Relaxed point defects in AgZn2BO4 (P21/c)

Each is one defect in a periodic cell, named by the atoms that it adds and removes. Nearby atoms may have rearranged, and its site needn't be the most stable one. Unless it was free, the lattice is the bulk crystal's, which may come from another functional.

O in place of one Zn atom (Ag8B8O33Zn15, charge -1, atomic moments summing to 0.9 μB), loosely relaxed in r2SCAN:
64
Lattice="8.3956 -4.9511 0.1071 8.3956 4.9511 0.1071 2.9232 0 10.6593" pbc="T T T"
O 10.14 -1.773 0.128
O 6.238 -3.329 0.178
Ag 8.102 -2.301 0.18
Ag 12.615 2.306 0.231
O 10.69 3.124 0.248
Ag 3.186 1.588 0.524
O 5.254 -0.68 1.479
O 4.665 0.625 1.723
Zn 6.465 1.51 1.676
O 12.303 -1.59 1.922
Zn 10.454 -1.071 1.933
O 1.816 0.695 2.1
Zn 10.469 3.772 2.085
Zn 14.814 1.25 2.158
B 13.37 -1.08 2.545
B 4.956 -1.491 2.629
O 6.142 3.154 2.634
B 9.142 -3.598 2.718
O 10.268 0.662 2.746
O 7.871 0.641 2.816
O 9.179 -2.228 2.939
B 9.057 1.325 2.859
O 13.371 0.241 2.984
O 9.106 2.693 3.027
O 16.375 0.656 3.082
O 12.081 3.165 3.073
O 6.041 -2.068 3.192
Zn 7.728 -1.154 3.675
Zn 11.875 1.327 3.712
Zn 7.642 3.781 3.711
Ag 5.468 -0.059 5.361
Ag 9.872 4.87 5.424
O 7.581 -0.576 5.505
Ag 14.008 -0.013 5.528
Ag 9.712 0.141 5.5
O 3.472 0.557 5.469
O 11.862 0.665 5.489
O 16.131 -0.709 5.677
Zn 11.995 -3.768 7.338
Zn 7.676 -1.197 7.305
Zn 11.982 1.301 7.287
Zn 16.161 -1.221 7.51
O 10.55 2.458 7.872
O 7.593 -2.992 8.014
O 9.387 -0.514 8.011
O 13.633 2.043 8.009
O 13.637 -2.968 8.064
O 10.612 -2.561 8.073
B 10.587 -1.182 8.095
O 11.742 -0.456 8.205
B 6.4 1.293 8.194
B 14.779 1.299 8.168
O 7.583 1.994 8.26
B 10.56 3.776 8.253
O 3.294 -0.45 8.44
O 6.426 -0.07 8.397
O 14.762 -0.059 8.371
O 17.742 -0.538 8.454
Zn 9.223 -3.67 8.914
Zn 9.275 1.259 8.889
Zn 4.968 -1.219 8.964
Zn 13.34 -1.221 8.982
O 10.006 1.16 10.601
Ag 11.899 1.921 10.695

O in place of one B atom (Ag8B7O33Zn16, charge +1, atomic moments summing to 1.8 μB), loosely relaxed in r2SCAN:
64
Lattice="8.3956 -4.9511 0.1071 8.3956 4.9511 0.1071 2.9232 0 10.6593" pbc="T T T"
Ag 8.437 -2.512 0.119
O 6.287 -3.163 0.191
Ag 12.585 2.388 0.21
Zn 10.465 -1.229 1.901
Zn 6.253 1.227 1.88
Zn 10.436 3.605 1.944
Zn 14.764 1.259 2.142
O 8.728 -2.069 2.165
O 1.923 0.559 2.363
O 16.449 0.173 2.566
O 7.923 0.584 2.62
O 10.315 0.568 2.605
O 4.889 0.076 2.692
B 9.12 1.231 2.744
B 4.866 -1.301 2.843
O 13.344 0.069 2.769
O 12.019 -1.916 2.919
B 13.256 -1.294 2.93
O 12.059 2.995 2.881
O 9.158 2.581 3.031
O 5.975 2.872 3.007
O 9.077 -4.059 3.07
O 6.002 -2.037 3.076
Zn 7.702 -1.167 3.527
Zn 3.52 1.247 3.547
Zn 11.908 1.2 3.599
Zn 7.635 3.5 3.757
O 7.815 -0.7 5.378
Ag 9.881 -0.064 5.415
Ag 5.629 -0.021 5.402
O 11.925 0.642 5.439
O 3.457 0.727 5.385
Ag 9.796 -4.873 5.506
Ag 14.028 0.009 5.52
O 16.131 -0.63 5.575
Zn 7.816 -1.21 7.23
Zn 11.979 -3.692 7.343
Zn 12.022 1.281 7.256
Zn 16.195 -1.198 7.414
O 13.677 -2.884 7.826
B 6.41 1.307 7.898
O 13.71 2.049 7.862
O 7.674 -2.978 7.984
O 6.367 -0.071 8.007
O 7.628 1.944 7.951
O 10.62 2.416 7.988
B 14.852 1.32 8.078
O 9.418 -0.575 8.226
O 3.369 -0.444 8.239
B 10.614 3.779 8.188
B 10.652 -1.152 8.343
O 17.801 -0.511 8.336
O 14.843 -0.038 8.288
O 11.776 -0.38 8.355
O 10.786 -2.545 8.503
Zn 5.038 -1.239 8.842
Zn 9.241 1.261 8.845
Zn 13.441 -1.204 8.915
Zn 9.198 -3.712 8.997
O 13.506 -1.856 10.713
O 9.233 1.783 10.708
Ag 7.156 2.443 10.676
Ag 11.347 2.384 10.727
O 13.431 3.065 10.765

O in place of one B atom (Ag8B7O33Zn16, charge -1), loosely relaxed in r2SCAN:
64
Lattice="8.3956 -4.9511 0.1071 8.3956 4.9511 0.1071 2.9232 0 10.6593" pbc="T T T"
Ag 4.023 1.358 0.092
O 6.619 1.396 0.109
Ag 8 -2.024 0.2
O 9.921 -1.264 0.23
O 2.756 0.663 1.576
Zn 10.655 3.815 1.831
Zn 10.514 -1.257 2.004
Zn 6.381 1.292 1.976
Zn 14.767 1.319 1.994
O 9.03 -3.651 2.615
O 13.373 0.169 2.651
O 10.4 0.634 2.683
O 12.188 -1.873 2.794
B 13.375 -1.199 2.805
O 8.046 0.669 2.828
B 9.233 1.349 2.761
O 9.269 2.747 2.823
O 6.211 -1.923 2.887
B 5.052 -1.188 2.906
O 6.161 3.062 2.859
O 5.148 0.186 3.011
O 12.233 3.128 2.966
O 16.193 0.725 3.192
O 9.342 -2.378 3.349
Zn 3.4 1.224 3.31
Zn 12.021 1.304 3.549
Zn 7.82 -1.149 3.646
Zn 7.813 3.718 3.675
O 3.325 0.798 5.2
Ag 9.927 -0.051 5.391
Ag 5.651 0.235 5.368
O 12.013 0.628 5.35
O 7.805 -0.545 5.48
Ag 14.04 -0.173 5.517
Ag 18.089 0.084 5.536
O 16.116 -0.899 5.697
Zn 11.955 -3.729 7.165
Zn 7.717 -1.274 7.228
Zn 11.941 1.222 7.18
Zn 16.102 -1.304 7.58
O 13.61 1.97 7.838
O 7.57 -3.09 7.866
O 10.533 -2.623 7.918
O 10.496 2.345 7.853
O 13.553 -2.948 8.014
O 3.307 -0.535 8.045
O 6.28 -0.119 8.037
B 10.532 -1.253 8.057
O 11.693 -0.531 8.077
B 14.744 1.228 8.057
B 6.282 1.254 8.136
B 10.532 3.701 8.106
O 9.321 -0.605 8.173
O 14.711 -0.117 8.346
O 17.733 -0.606 8.424
O 7.458 1.935 8.454
Zn 9.188 -3.712 8.849
Zn 4.914 -1.312 8.806
Zn 9.272 1.173 8.917
Zn 13.261 -1.221 9.064
O 9.124 -3.153 10.698
Ag 11.602 1.922 10.704
O 13.458 2.97 10.701
Ag 15.489 2.4 10.785

O in place of one B atom (Ag8B7O33Zn16, charge +2, atomic moments summing to 0.9 μB), loosely relaxed in r2SCAN:
64
Lattice="8.3956 -4.9511 0.1071 8.3956 4.9511 0.1071 2.9232 0 10.6593" pbc="T T T"
O 6.417 -3.09 0.243
Ag 12.628 2.429 0.222
Zn 10.408 -1.238 1.874
Zn 6.265 1.222 1.89
Zn 10.395 3.589 1.913
O 8.668 -2.132 2.054
Zn 14.829 1.253 2.2
O 1.929 0.516 2.449
O 10.311 0.548 2.581
O 12.053 -1.968 2.714
O 13.345 0.059 2.665
O 16.472 0.14 2.692
O 7.92 0.585 2.673
O 12.115 2.956 2.682
B 4.893 -1.316 2.828
B 13.275 -1.301 2.834
O 4.927 0.066 2.783
B 9.124 1.22 2.77
O 5.977 2.875 3.01
O 6.004 -2.065 3.138
O 9.186 2.565 3.081
O 9.112 -4.117 3.189
Zn 7.723 -1.194 3.496
Zn 11.925 1.201 3.523
Zn 3.543 1.283 3.555
Zn 7.632 3.43 3.815
O 7.905 -0.821 5.365
Ag 5.627 -0.09 5.398
Ag 9.945 -0.144 5.382
O 11.943 0.682 5.374
O 3.37 0.775 5.38
Ag 9.712 -4.815 5.538
Ag 14.016 0.02 5.506
O 16.084 -0.651 5.62
Zn 7.831 -1.229 7.23
Zn 12.009 1.324 7.196
Zn 11.994 -3.678 7.326
Zn 16.167 -1.198 7.463
O 13.682 -2.855 7.781
O 13.712 2.039 7.842
O 6.34 -0.061 7.895
B 6.399 1.321 7.883
O 10.613 2.44 7.986
O 7.602 1.967 8.068
O 7.628 -2.892 8.231
O 9.418 -0.577 8.243
O 3.376 -0.423 8.21
B 14.837 1.341 8.183
B 10.62 3.804 8.158
B 10.662 -1.12 8.35
O 17.815 -0.457 8.271
O 11.778 -0.348 8.283
O 14.88 -0.01 8.412
O 10.834 -2.515 8.6
Zn 5.038 -1.232 8.814
Zn 13.426 -1.182 8.852
Zn 9.259 1.262 8.867
Zn 9.223 -3.712 9.042
O 13.351 -1.885 10.651
O 9.199 1.783 10.726
Ag 7.055 2.389 10.673
Ag 11.315 2.41 10.721
O 13.403 3.081 10.733
Ag 11.334 -2.436 10.752

Ag in place of one O atom (Ag9B8O31Zn16, charge +1), loosely relaxed in r2SCAN:
64
Lattice="8.3956 -4.9511 0.1071 8.3956 4.9511 0.1071 2.9232 0 10.6593" pbc="T T T"
Ag 8.325 -2.56 0.127
O 10.449 3.089 0.148
O 10.453 -1.899 0.168
Ag 12.491 2.37 0.171
Zn 6.301 1.145 1.878
Zn 10.442 -1.342 1.991
Zn 14.691 1.191 2.001
Zn 10.493 3.596 2.009
O 7.966 0.365 2.504
O 1.918 0.448 2.616
O 16.369 0.4 2.57
B 9.104 -3.826 2.716
O 10.317 0.441 2.722
B 9.105 1.107 2.697
O 12.148 -2.054 2.766
O 4.942 0.027 2.826
O 13.366 -0.009 2.813
B 4.899 -1.362 2.924
B 13.351 -1.383 2.877
O 9.096 2.471 2.868
O 9.101 -2.471 2.989
O 6.045 -2.101 2.99
O 6.093 2.824 3.01
O 12.071 2.958 3.067
Zn 3.475 1.125 3.542
Zn 11.929 1.107 3.617
Zn 7.773 3.703 3.593
Zn 7.671 -1.27 3.657
Ag 5.746 0.996 5.215
O 7.591 -0.445 5.409
Ag 11.825 -2.012 5.455
O 16.298 -0.492 5.473
Ag 14.14 -0.04 5.467
Ag 9.7 0.069 5.456
O 11.916 0.355 5.459
Ag 9.857 -4.109 5.586
Zn 7.699 -1.169 7.211
Zn 11.98 -3.72 7.345
Zn 16.206 -1.206 7.27
Zn 11.997 1.176 7.276
O 7.625 -3.021 7.8
O 7.606 1.953 7.878
O 13.651 1.992 7.881
O 10.579 2.365 7.891
O 13.636 -2.943 7.996
O 3.417 -0.538 7.986
B 6.406 1.285 8.011
B 14.812 1.271 8.015
B 10.617 3.736 8.003
O 9.38 -0.552 8.139
O 17.842 -0.493 8.121
O 6.403 -0.071 8.233
O 14.815 -0.092 8.248
O 10.635 -2.588 8.256
B 10.582 -1.203 8.258
O 11.742 -0.473 8.354
Zn 9.197 1.257 8.835
Zn 9.129 -3.735 8.887
Zn 5.003 -1.273 8.862
Zn 13.422 -1.221 9.038
O 9.067 -3.22 10.729
O 9.176 1.728 10.706
Ag 7.074 2.378 10.706
Ag 11.277 2.414 10.743

Ag in place of one O atom (Ag9B8O31Zn16, charge +3), loosely relaxed in r2SCAN:
64
Lattice="8.3956 -4.9511 0.1071 8.3956 4.9511 0.1071 2.9232 0 10.6593" pbc="T T T"
Ag 8.408 -2.564 0.115
Ag 4.121 2.409 0.116
O 10.46 -1.877 0.263
Zn 6.43 1.117 1.782
Zn 14.698 1.068 1.919
Zn 10.512 3.48 1.944
Zn 10.456 -1.355 2.112
O 8.026 0.31 2.498
O 1.927 0.363 2.484
O 16.368 0.362 2.646
B 9.136 -3.903 2.738
O 5.103 -0.051 2.707
O 13.333 -0.108 2.709
O 10.377 0.456 2.693
B 9.156 1.078 2.683
B 4.998 -1.436 2.791
O 6.131 -2.195 2.882
Zn 3.615 1.058 2.86
O 9.094 2.444 2.855
O 12.163 2.917 2.892
O 9.183 -2.568 3.138
B 13.321 -1.422 3.068
O 6.04 2.725 3.08
O 12.049 -2.016 3.324
Zn 7.679 -1.323 3.614
Zn 11.99 1.13 3.605
Zn 7.768 3.644 3.573
Ag 6.704 1.367 4.958
Ag 8.4 -3.569 5.407
O 7.767 -0.546 5.39
Ag 11.333 -2.077 5.5
O 15.864 -0.746 5.494
Ag 9.746 0.21 5.453
O 11.854 0.636 5.483
Ag 13.818 -0.229 5.577
Zn 16.202 -1.212 7.331
Zn 7.701 -1.08 7.25
Zn 11.993 1.245 7.329
O 7.656 -3.017 7.622
O 10.598 -2.49 7.651
O 7.635 1.91 7.826
O 13.684 2.006 7.871
O 17.854 -0.449 8.041
B 6.409 1.315 8.015
B 14.834 1.287 7.996
O 10.586 2.387 8.035
O 13.684 -2.829 8.095
B 10.578 -1.147 8.135
B 10.589 3.757 8.125
Zn 12.026 -3.673 8.166
O 6.333 -0.042 8.193
O 9.351 -0.572 8.269
O 3.37 -0.536 8.337
O 11.733 -0.463 8.4
O 14.89 -0.037 8.366
Zn 9.14 -3.674 8.756
Zn 5.07 -1.338 8.919
Zn 9.183 1.255 8.884
Zn 13.449 -1.079 9.129
O 9.296 -3.261 10.616
O 9.1 1.842 10.716
Ag 11.321 2.367 10.711
Ag 15.575 2.29 10.788
O 13.493 2.894 10.792

Ag in place of one O atom (Ag9B8O31Zn16, charge -1), relaxed in r2SCAN:
64
Lattice="8.3956 -4.9511 0.1071 8.3956 4.9511 0.1071 2.9232 0 10.6593" pbc="T T T"
Ag 8.347 -2.506 0.127
O 10.472 -1.841 0.146
Ag 12.545 2.386 0.189
O 10.494 3.095 0.201
Zn 6.35 1.166 1.89
Zn 10.45 -1.314 2.002
Zn 14.689 1.166 1.985
Zn 10.498 3.592 2.058
O 1.909 0.489 2.542
O 4.902 0.014 2.567
O 13.291 -0.01 2.636
O 7.995 0.373 2.573
O 16.356 0.387 2.601
O 10.371 0.528 2.566
B 9.087 -3.808 2.684
B 9.137 1.129 2.694
O 6.09 -2.052 2.799
O 12.144 -2.071 2.778
B 4.917 -1.365 2.759
B 13.341 -1.361 2.822
O 9.053 -2.445 2.899
O 9.092 2.489 2.906
O 6.101 2.882 2.948
O 12.106 2.937 3.02
Zn 3.526 1.104 3.467
Zn 7.742 3.691 3.649
Zn 7.659 -1.278 3.733
Zn 11.913 1.078 3.699
Ag 11.421 -1.857 5.389
O 6.959 -0.759 5.434
Ag 4.893 -0.005 5.418
Ag 9.55 0.058 5.449
Ag 14.581 0.36 5.387
Ag 10.341 -4.588 5.505
O 16.599 -0.505 5.483
O 12.488 0.588 5.452
Zn 7.694 -1.14 7.157
Zn 11.996 1.198 7.193
Zn 16.237 -1.164 7.265
Zn 11.98 -3.708 7.366
O 7.588 -2.981 7.87
O 7.616 1.982 7.851
O 13.639 -2.905 7.969
B 6.407 1.325 7.999
O 10.642 2.396 7.988
B 14.794 1.283 8.097
O 13.612 1.967 8.055
O 10.634 -2.555 8.198
O 9.31 -0.575 8.248
O 17.832 -0.511 8.245
B 10.63 3.762 8.17
B 10.547 -1.174 8.259
O 3.387 -0.463 8.273
O 14.843 -0.093 8.277
O 6.418 -0.018 8.286
O 11.685 -0.413 8.384
Zn 9.21 1.274 8.827
Zn 9.135 -3.684 8.857
Zn 5.054 -1.254 8.918
Zn 13.384 -1.179 8.989
O 9.136 -3.21 10.706
O 9.2 1.752 10.705
Ag 7.09 2.406 10.693
Ag 11.329 2.383 10.753

Ag in place of one O atom (Ag9B8O31Zn16, charge -3), relaxed in r2SCAN:
64
Lattice="8.3956 -4.9511 0.1071 8.3956 4.9511 0.1071 2.9232 0 10.6593" pbc="T T T"
O 6.157 -3.287 0.127
Ag 8.37 2.628 0.108
Ag 8.396 -2.648 0.184
Zn 6.284 1.101 1.893
Zn 10.597 -1.411 1.989
Zn 10.606 3.672 2.035
Zn 14.708 1.104 2.069
O 4.85 -0.11 2.326
O 10.386 0.46 2.448
O 8.007 0.338 2.472
B 9.16 1.08 2.556
O 9.085 -2.481 2.748
B 4.934 -1.424 2.71
O 13.298 -0.06 2.745
O 16.426 0.329 2.657
O 9.128 2.459 2.695
B 9.162 -3.866 2.76
O 1.977 0.453 2.812
O 6.114 -2.102 2.926
B 13.351 -1.422 2.92
O 6.148 2.845 2.901
O 12.161 -2.126 2.986
O 12.135 2.831 2.959
Zn 7.773 -1.305 3.662
Zn 11.823 1.041 3.716
Zn 7.832 3.566 3.656
Zn 3.562 1.101 3.941
Ag 5.499 0.243 5.227
O 7.486 -0.647 5.419
Ag 14.389 0.071 5.434
Ag 9.328 0.952 5.445
Ag 10.819 -1.469 5.502
O 16.417 -0.601 5.519
O 12.325 0.433 5.474
Ag 9.468 -3.765 5.681
Zn 11.941 -3.701 6.806
Zn 7.85 -1.227 7.19
Zn 11.958 1.169 7.202
Zn 16.222 -1.21 7.334
O 13.596 -2.993 7.859
O 3.367 -0.466 7.861
B 6.369 1.259 7.924
O 7.584 1.94 7.907
O 7.591 -3.022 7.987
O 13.61 1.942 8.019
O 10.625 2.366 7.989
O 6.425 -0.095 8.146
B 14.783 1.244 8.138
B 10.611 3.75 8.067
O 14.813 -0.128 8.304
O 10.776 -2.587 8.446
B 10.614 -1.219 8.396
O 9.365 -0.632 8.356
O 17.794 -0.586 8.37
O 11.727 -0.408 8.452
Zn 4.959 -1.208 8.761
Zn 9.228 -3.714 8.907
Zn 13.38 -1.329 8.948
Zn 9.208 1.245 8.852
O 9.249 1.779 10.71
Ag 7.177 2.408 10.701
O 13.505 -1.942 10.788
Ag 15.458 2.489 10.814
O 13.413 3.337 10.777

Ag in place of one Zn atom (Ag9B8O32Zn15, charge -1), relaxed in r2SCAN:
64
Lattice="8.3956 -4.9511 0.1071 8.3956 4.9511 0.1071 2.9232 0 10.6593" pbc="T T T"
O 6.23 1.885 0.079
Ag 8.35 2.474 0.139
Ag 8.176 -2.074 0.231
Ag 12.509 2.386 0.187
O 10.458 3.082 0.202
Zn 10.502 -1.312 1.946
Zn 6.361 1.122 1.882
Zn 14.751 1.183 1.977
O 8.132 0.448 2.061
Zn 10.506 3.541 2.075
B 9.131 -3.919 2.504
O 9.056 -2.554 2.47
O 16.398 0.256 2.476
O 4.953 0.009 2.592
O 1.948 0.412 2.561
B 9.184 1.113 2.584
O 13.377 -0.016 2.74
O 10.409 0.469 2.651
O 6.091 -2.099 2.824
B 4.962 -1.371 2.773
O 12.087 -1.998 2.945
B 13.318 -1.381 2.918
O 9.161 2.429 3.037
O 6.051 2.804 2.987
O 12.118 2.973 3.024
Zn 3.56 1.128 3.439
Zn 11.985 1.142 3.597
Zn 7.718 3.615 3.559
Ag 8.037 -1.516 4.065
O 3.514 0.678 5.321
Ag 9.819 -4.865 5.39
Ag 5.639 0.09 5.357
O 16.163 -0.628 5.472
Ag 9.849 0.116 5.478
Ag 14.085 0.06 5.452
O 11.978 0.663 5.465
O 7.712 -0.265 5.723
Zn 11.981 -3.676 7.259
Zn 16.161 -1.181 7.317
Zn 12 1.295 7.278
Zn 7.732 -1.089 7.438
O 7.609 -2.956 7.88
O 13.641 -2.88 7.876
O 7.596 1.995 7.943
O 10.608 -2.51 8.017
B 6.382 1.349 8.031
O 13.637 2.091 7.973
O 10.586 2.438 7.974
B 14.792 1.352 8.053
B 10.575 3.805 8.149
B 10.588 -1.146 8.221
O 3.329 -0.416 8.21
O 14.777 -0.02 8.186
O 17.763 -0.491 8.263
O 11.737 -0.402 8.309
O 9.379 -0.506 8.352
O 6.37 0.02 8.396
Zn 9.198 -3.646 8.859
Zn 13.396 -1.185 8.933
Zn 9.192 1.334 8.904
Zn 4.953 -1.187 8.951
O 9.09 -3.156 10.693
O 13.459 -1.745 10.739
Ag 15.52 -2.355 10.802

Zn in place of one O atom (Ag8B8O31Zn17, charge +2), loosely relaxed in r2SCAN:
64
Lattice="8.3956 -4.9511 0.1071 8.3956 4.9511 0.1071 2.9232 0 10.6593" pbc="T T T"
O 6.079 -3.218 0.119
Ag 8.348 -2.605 0.148
O 10.555 -1.929 0.144
O 6.221 1.728 0.082
Ag 4.194 2.406 0.067
Zn 6.267 1.089 1.887
Zn 10.523 3.536 1.939
Zn 10.509 -1.366 1.962
Zn 14.665 1.173 2.028
O 7.95 0.342 2.538
O 1.922 0.408 2.517
O 16.363 0.376 2.54
B 9.114 -3.86 2.637
O 10.322 0.413 2.681
B 9.107 1.077 2.673
O 9.101 2.445 2.825
O 9.123 -2.496 2.886
O 13.391 -0.049 2.916
B 4.896 -1.391 3.017
O 4.958 0.007 2.969
O 6.036 -2.138 3.062
B 13.351 -1.396 3.125
O 12.056 2.944 3.13
O 6.087 2.774 3.178
O 12.084 -1.988 3.267
Zn 3.419 1.02 3.535
Zn 7.707 -1.345 3.645
Zn 11.908 1.082 3.635
Zn 7.855 3.718 3.605
Ag 6.591 1.284 4.942
Zn 11.472 -1.775 5.285
O 7.701 -0.568 5.428
O 16.415 -0.412 5.458
Ag 14.247 0.125 5.452
Ag 9.688 0.17 5.532
O 11.905 0.193 5.478
Ag 9.809 -3.881 5.585
Zn 16.222 -1.182 7.233
Zn 11.869 -3.645 7.294
Zn 7.693 -1.191 7.278
Zn 11.977 1.11 7.338
O 13.6 -2.908 7.747
O 7.614 -3.05 7.812
O 3.387 -0.525 7.84
O 7.574 1.951 7.781
O 13.638 1.983 7.804
B 6.35 1.298 7.856
O 10.566 2.348 7.891
B 14.792 1.252 7.97
B 10.594 3.73 7.978
O 14.772 -0.119 8.148
O 6.337 -0.044 8.129
O 9.355 -0.549 8.206
O 17.809 -0.532 8.205
O 10.61 -2.591 8.4
B 10.549 -1.206 8.36
O 11.72 -0.49 8.434
Zn 4.958 -1.267 8.758
Zn 9.133 1.289 8.837
Zn 9.088 -3.772 8.953
Zn 13.429 -1.276 8.982
Ag 11.24 2.45 10.725
O 13.334 3.107 10.719
Ag 15.364 2.377 10.798

Zn in place of one O atom (Ag8B8O31Zn17, charge +4), loosely relaxed in r2SCAN:
64
Lattice="8.3956 -4.9511 0.1071 8.3956 4.9511 0.1071 2.9232 0 10.6593" pbc="T T T"
Ag 4.205 2.345 0.074
Ag 8.471 -2.406 0.176
O 6.311 1.747 0.174
Zn 10.725 -0.865 1.633
Zn 10.641 3.51 1.815
Zn 14.59 1.298 1.921
Zn 6.301 1.26 1.985
O 1.984 0.585 2.209
B 9.115 -4.295 2.429
O 13.229 0.117 2.567
O 10.338 0.699 2.587
B 9.11 1.305 2.718
B 13.196 -1.235 2.841
O 16.272 0.528 2.759
O 7.957 0.557 2.809
O 9.07 2.688 2.755
O 11.943 -1.841 2.871
O 12.158 3.107 2.942
O 6.137 -1.979 2.969
B 4.972 -1.249 2.988
O 5.906 2.948 2.962
O 5.05 0.145 3.223
Zn 3.461 1.325 3.451
Zn 11.989 1.283 3.593
Zn 7.573 3.529 3.675
Zn 7.612 -1.075 3.768
O 11.239 -3.884 5.384
O 8.526 -1.356 5.389
Ag 10.263 -0.09 5.372
Ag 5.54 0.056 5.373
O 12.112 0.848 5.443
Ag 9.552 4.706 5.385
O 16.01 -1.015 5.634
Ag 14.046 -0.086 5.56
Zn 9.83 -2.655 5.811
Zn 11.99 -3.729 7.265
Zn 7.787 -1.218 7.284
Zn 12 1.268 7.339
O 6.231 -0.065 7.437
Zn 16.167 -1.269 7.572
O 13.619 -2.872 7.781
O 10.499 -2.508 7.766
B 6.354 1.317 7.755
O 13.715 2.002 7.846
O 7.672 -3.038 7.913
B 10.529 -1.147 8.141
O 3.385 -0.472 8.061
B 14.844 1.265 8.077
O 7.551 1.855 8.091
O 10.619 2.378 8.134
O 9.319 -0.523 8.249
B 10.609 3.753 8.172
O 11.689 -0.461 8.328
O 17.812 -0.523 8.317
O 14.823 -0.078 8.363
Zn 5.024 -1.263 8.691
Zn 9.24 -3.704 8.93
Zn 13.37 -1.225 8.901
Zn 9.222 1.24 8.992
Ag 7.298 -2.241 10.557
O 13.568 3.169 10.626
O 9.362 -3 10.706
O 13.437 -1.855 10.745
Ag 11.41 2.389 10.687

Zn in place of one O atom (Ag8B8O31Zn17, charge -2), loosely relaxed in r2SCAN:
64
Lattice="8.3956 -4.9511 0.1071 8.3956 4.9511 0.1071 2.9232 0 10.6593" pbc="T T T"
Ag 8.424 -2.62 0.124
Ag 4.254 2.379 0.06
O 10.599 -1.928 0.164
O 10.526 3.258 0.151
Zn 6.237 1.157 1.922
Zn 10.56 -1.371 2.001
Zn 14.672 1.145 2.031
Zn 10.553 3.678 2.05
O 4.805 -0.016 2.515
O 7.95 0.386 2.491
O 10.334 0.503 2.452
O 16.38 0.368 2.618
B 9.107 1.123 2.574
B 9.116 -3.831 2.725
O 9.04 -2.445 2.733
O 13.248 0.007 2.73
O 9.069 2.501 2.725
B 4.873 -1.369 2.781
O 1.936 0.49 2.775
O 6.055 -2.062 2.877
O 6.06 2.898 2.93
B 13.278 -1.343 2.996
O 12.077 2.892 3.046
O 12.057 -1.984 3.223
Zn 7.71 -1.28 3.625
Zn 11.783 1.081 3.728
Zn 7.781 3.646 3.654
Zn 3.51 1.084 3.954
Zn 10.809 -1.328 5.282
Ag 5.474 0.267 5.297
O 7.424 -0.681 5.404
Ag 9.25 0.933 5.432
O 16.433 -0.474 5.501
Ag 14.315 -0.011 5.463
O 12.186 0.212 5.47
Ag 9.537 -3.532 5.614
Zn 12.029 -3.769 6.941
Zn 7.853 -1.243 7.167
Zn 12.012 1.105 7.205
Zn 16.293 -1.24 7.267
O 7.651 -3.054 7.925
O 3.433 -0.534 7.943
O 7.656 1.902 7.856
O 13.664 -3.036 7.97
B 6.446 1.222 7.968
O 13.668 1.904 7.969
O 10.682 2.307 7.998
B 14.846 1.21 8.1
B 10.667 3.692 8.073
O 10.792 -2.663 8.243
O 6.495 -0.131 8.206
B 10.666 -1.285 8.299
O 9.434 -0.67 8.266
O 17.857 -0.617 8.31
O 14.885 -0.157 8.298
O 11.791 -0.5 8.408
Zn 5.03 -1.269 8.805
Zn 9.243 1.193 8.847
Zn 9.258 -3.762 8.878
Zn 13.465 -1.337 8.976
O 9.151 -3.261 10.735
O 9.223 1.717 10.709
Ag 11.318 2.517 10.758
Ag 15.504 2.474 10.815

Zn in place of one Ag atom (Ag7B8O32Zn17, charge +1), loosely relaxed in r2SCAN:
64
Lattice="8.3956 -4.9511 0.1071 8.3956 4.9511 0.1071 2.9232 0 10.6593" pbc="T T T"
O 6.259 1.849 0.123
Ag 8.401 2.529 0.125
O 10.549 3.22 0.197
Zn 10.502 -1.31 1.94
Zn 6.287 1.2 1.937
Zn 14.656 1.2 1.968
Zn 10.497 3.658 2.058
O 7.978 0.398 2.474
O 16.327 0.4 2.569
O 10.342 0.491 2.618
B 9.123 1.132 2.649
B 9.056 -3.833 2.758
O 9.098 -2.464 2.801
O 13.351 0.025 2.846
O 4.949 0.063 2.846
O 6.061 -2.068 2.938
B 4.911 -1.327 2.885
O 9.093 2.496 2.851
O 12.074 -1.991 2.963
B 13.291 -1.345 2.986
O 1.796 0.375 2.972
O 12.089 2.993 3.007
O 6.029 2.851 3.073
Zn 7.71 3.68 3.539
Zn 7.731 -1.265 3.551
Zn 3.494 1.196 3.589
Zn 11.907 1.161 3.628
Zn 9.837 -4.932 5.449
O 7.792 -0.666 5.375
O 16.482 -0.588 5.44
Ag 5.585 -0.041 5.41
Ag 9.868 -0.009 5.435
O 3.208 0.578 5.431
Ag 14.145 0.056 5.451
O 11.943 0.663 5.488
Zn 7.813 -1.174 7.231
Zn 11.997 -3.691 7.326
Zn 16.204 -1.201 7.29
Zn 11.984 1.251 7.316
O 13.679 -2.862 7.795
O 7.621 -3.001 7.858
O 17.913 -0.39 7.897
B 6.418 1.335 7.879
O 7.637 1.978 7.906
O 13.649 2.058 7.939
O 10.62 -2.507 8.028
O 14.763 -0.071 8.047
O 6.36 -0.037 8.008
B 14.8 1.317 7.993
O 10.612 2.453 8.063
B 10.659 3.822 8.108
B 10.588 -1.143 8.224
O 9.37 -0.499 8.252
O 3.386 -0.411 8.299
O 11.733 -0.407 8.395
Zn 9.212 -3.67 8.81
Zn 5.059 -1.206 8.901
Zn 13.421 -1.211 8.937
Zn 9.21 1.301 8.932
O 9.157 -3.227 10.673
Ag 11.308 -2.535 10.747
O 13.451 -1.863 10.75
Ag 7.118 2.468 10.712
Ag 15.512 2.473 10.818
